Relaxed structures: Fd-3m C(111) on I-42d AgGaS2(101)

12 cells of C(111) on 2 of AgGaS2(101), with [2-31] along [11-1]; the film is strained by +4.8% and −1.9% in the plane and −0.1% along its normal. The learned potential PET-MAD placed the film on the substrate, for up to three pairs of terminations. DFT then relaxed up to 6 Å on each side of the interface, with the rest of the substrate held and the rest of the film rigid, and the same atoms of each slab alone.

The interface (Ag20C168Ga20H12S40), relaxed in r2SCAN+rVV10:
260
Lattice="-2.8673 5.9002 0 -8.6019 -5.9002 0 0 0 53.76" pbc="T T F"
S -9.953 -2.487 7.215
S -4.218 -2.487 7.215
S -7.013 -4.74 8.011
S -4.146 1.16 8.011
Ga -8.943 -0.838 8.226
Ga -3.208 -0.838 8.226
Ga -5.729 -3.036 8.781
Ga -2.862 2.864 8.781
S -7.047 -1.187 9.341
S -4.18 4.713 9.341
Ag -8.476 -5.085 10.05
Ag -5.608 0.816 10.05
S -7.411 2.475 10.72
S -1.677 2.475 10.72
Ag -8.609 -1.609 11.314
Ag -2.874 -1.609 11.314
S -10.036 0.329 12.168
S -4.301 0.328 12.168
Ga -5.735 -3.854 12.605
Ga -2.867 2.046 12.605
S -6.951 -2.031 13.231
S -4.084 3.87 13.231
Ga -5.735 -0.207 13.858
Ga -2.867 5.693 13.858
S -7.168 1.511 14.294
S -1.434 1.511 14.294
Ag -8.602 -2.46 15.111
Ag -5.735 3.44 15.111
S -10.253 -0.637 15.737
S -4.518 -0.637 15.737
Ag -8.602 1.186 16.364
Ag -2.867 1.186 16.364
S -7.168 -2.785 17.18
S -4.301 3.115 17.18
Ga -5.735 -1.067 17.617
Ga -2.867 4.833 17.617
S -6.951 0.756 18.243
S -1.216 0.756 18.243
Ga -8.602 -3.32 18.87
Ga -5.735 2.58 18.87
S -10.036 -1.603 19.306
S -4.301 -1.603 19.306
Ag -8.602 0.326 20.123
Ag -2.867 0.326 20.123
S -7.386 -3.75 20.749
S -4.518 2.15 20.749
Ag -5.735 -1.927 21.376
Ag -2.867 3.973 21.376
S -7.168 0.002 22.192
S -1.434 0.002 22.192
Ga -8.602 -4.18 22.629
Ga -5.735 1.72 22.629
S -9.818 -2.357 23.255
S -4.084 -2.357 23.255
Ga -8.602 -0.534 23.882
Ga -2.867 -0.534 23.882
S -7.168 -4.716 24.318
S -4.301 1.184 24.318
Ag -5.735 -2.787 25.135
Ag -2.867 3.113 25.135
S -7.386 -0.964 25.761
S -1.651 -0.964 25.761
Ag -8.843 -4.85 26.218
Ag -5.582 0.771 26.535
S -7.098 2.755 27.219
S -1.548 2.844 27.331
Ga -8.749 -1.287 27.537
Ga -2.74 -1.46 27.715
S -9.961 0.579 28.052
S -4.001 0.325 28.526
Ga -5.898 -3.508 28.748
S -7.11 -1.597 29.091
Ga -2.859 2.232 29.21
S -4.161 4.051 29.438
Ag -10.441 0.402 30.437
Ag -8.844 -1.821 30.744
Ag -3.464 -1.162 30.726
Ag -6.043 0.118 30.683
S -1.205 1.569 30.721
S -7.622 2.183 30.71
C -9.986 -1.758 32.589
C -5.525 -1.239 32.645
C -10.288 0.667 32.605
C -1.223 1.664 32.601
C -8.097 2.18 32.566
C -7.662 -2.739 32.683
C -7.898 -0.292 32.701
C -3.365 0.163 32.666
C -5.737 1.15 32.66
C -3.582 2.646 32.653
C -5.981 3.681 32.651
C -3.82 5.112 32.782
C -5.092 2.498 32.937
C -2.947 3.954 32.909
C -6.787 -3.901 33.009
C -9.16 -2.921 33.116
C -4.622 -2.392 33.067
C -7.022 -1.441 33.052
C -2.447 -0.941 33.15
C -9.393 -0.445 33.116
C -0.316 0.514 33.097
C -7.244 1.012 33.09
C -2.734 1.498 33.062
C -4.853 0.031 33.154
C -6.753 -3.892 34.645
C -9.161 -2.928 34.668
C -4.617 -2.419 34.653
C -7.004 -1.437 34.68
C -2.447 -0.933 34.7
C -9.389 -0.448 34.668
C -4.841 0.033 34.688
C -0.313 0.537 34.679
C -7.243 1.029 34.664
C -2.707 1.508 34.664
C -5.097 2.499 34.653
C -2.949 3.976 34.677
C -8.272 -4.063 35.17
C -6.127 -2.582 35.16
C -8.52 -1.607 35.172
C -3.97 -1.113 35.185
C -10.904 -0.615 35.162
C -6.365 -0.122 35.176
C -1.823 0.372 35.187
C -8.755 0.861 35.17
C -4.216 1.347 35.165
C -6.605 2.335 35.16
C -2.07 2.821 35.154
C -4.454 3.808 35.158
C -8.268 -4.06 36.714
C -6.118 -2.585 36.714
C -8.507 -1.602 36.714
C -3.967 -1.11 36.714
C -10.896 -0.618 36.714
C -6.357 -0.127 36.714
C -1.817 0.365 36.714
C -8.746 0.857 36.714
C -4.206 1.348 36.714
C -6.596 2.332 36.714
C -2.056 2.823 36.714
C -4.445 3.807 36.714
C -7.636 -2.75 37.228
C -10.025 -1.767 37.228
C -5.486 -1.275 37.228
C -7.875 -0.292 37.228
C -3.335 0.2 37.228
C -10.264 0.692 37.228
C -5.724 1.183 37.228
C -1.185 1.675 37.228
C -8.114 2.167 37.228
C -3.574 2.658 37.228
C -5.963 3.642 37.228
C -3.813 5.117 37.228
C -7.631 -2.749 38.767
C -10.02 -1.766 38.767
C -5.481 -1.274 38.767
C -7.87 -0.291 38.767
C -3.33 0.201 38.767
C -10.259 0.693 38.767
C -5.719 1.184 38.767
C -1.179 1.676 38.767
C -8.109 2.168 38.767
C -3.569 2.66 38.767
C -5.958 3.643 38.767
C -3.808 5.118 38.767
C -6.76 -3.897 39.281
C -9.149 -2.914 39.281
C -4.609 -2.422 39.281
C -6.999 -1.439 39.281
C -2.459 -0.947 39.281
C -9.388 -0.456 39.281
C -4.848 0.036 39.281
C -0.308 0.528 39.281
C -7.238 1.019 39.281
C -2.698 1.511 39.281
C -5.087 2.494 39.281
C -2.937 3.97 39.281
C -6.755 -3.896 40.821
C -9.144 -2.913 40.821
C -4.604 -2.421 40.821
C -6.994 -1.438 40.821
C -2.454 -0.946 40.821
C -9.383 -0.454 40.821
C -4.843 0.037 40.821
C -0.303 0.529 40.821
C -7.233 1.021 40.821
C -2.693 1.512 40.821
C -5.082 2.496 40.821
C -2.932 3.971 40.821
C -8.273 -4.061 41.335
C -6.123 -2.586 41.335
C -8.512 -1.603 41.335
C -3.972 -1.111 41.335
C -10.902 -0.62 41.335
C -6.362 -0.128 41.335
C -1.822 0.364 41.335
C -8.751 0.856 41.335
C -4.211 1.347 41.335
C -6.601 2.331 41.335
C -2.061 2.822 41.335
C -4.45 3.806 41.335
C -8.265 -4.062 42.869
C -6.114 -2.587 42.869
C -8.504 -1.603 42.869
C -3.964 -1.112 42.869
C -10.893 -0.62 42.869
C -6.353 -0.128 42.869
C -1.813 0.363 42.869
C -8.743 0.855 42.869
C -4.203 1.347 42.869
C -6.592 2.33 42.869
C -2.052 2.822 42.869
C -4.442 3.805 42.869
C -7.631 -2.752 43.381
C -10.021 -1.769 43.381
C -5.481 -1.277 43.381
C -7.87 -0.294 43.381
C -3.33 0.198 43.381
C -10.26 0.689 43.381
C -5.72 1.181 43.381
C -1.18 1.673 43.381
C -8.109 2.164 43.381
C -3.569 2.656 43.381
C -5.959 3.639 43.381
C -3.808 5.114 43.381
C -7.623 -2.753 44.921
C -10.013 -1.77 44.921
C -5.473 -1.278 44.921
C -7.862 -0.295 44.921
C -3.322 0.197 44.921
C -10.252 0.689 44.921
C -5.712 1.18 44.921
C -1.172 1.672 44.921
C -8.101 2.164 44.921
C -3.561 2.655 44.921
C -5.951 3.639 44.921
C -3.8 5.114 44.921
C -6.745 -3.902 45.404
C -9.134 -2.919 45.404
C -4.594 -2.427 45.404
C -6.984 -1.444 45.404
C -2.444 -0.952 45.404
C -9.373 -0.46 45.404
C -4.833 0.031 45.404
C -0.294 0.523 45.404
C -7.223 1.015 45.404
C -2.683 1.506 45.404
C -5.072 2.49 45.404
C -2.922 3.965 45.404
H -6.739 -3.902 46.503
H -9.128 -2.918 46.503
H -4.588 -2.427 46.503
H -6.978 -1.443 46.503
H -2.438 -0.952 46.503
H -9.367 -0.46 46.503
H -4.827 0.032 46.503
H -0.287 0.523 46.503
H -7.217 1.015 46.503
H -2.677 1.507 46.503
H -5.066 2.49 46.503
H -2.916 3.965 46.503
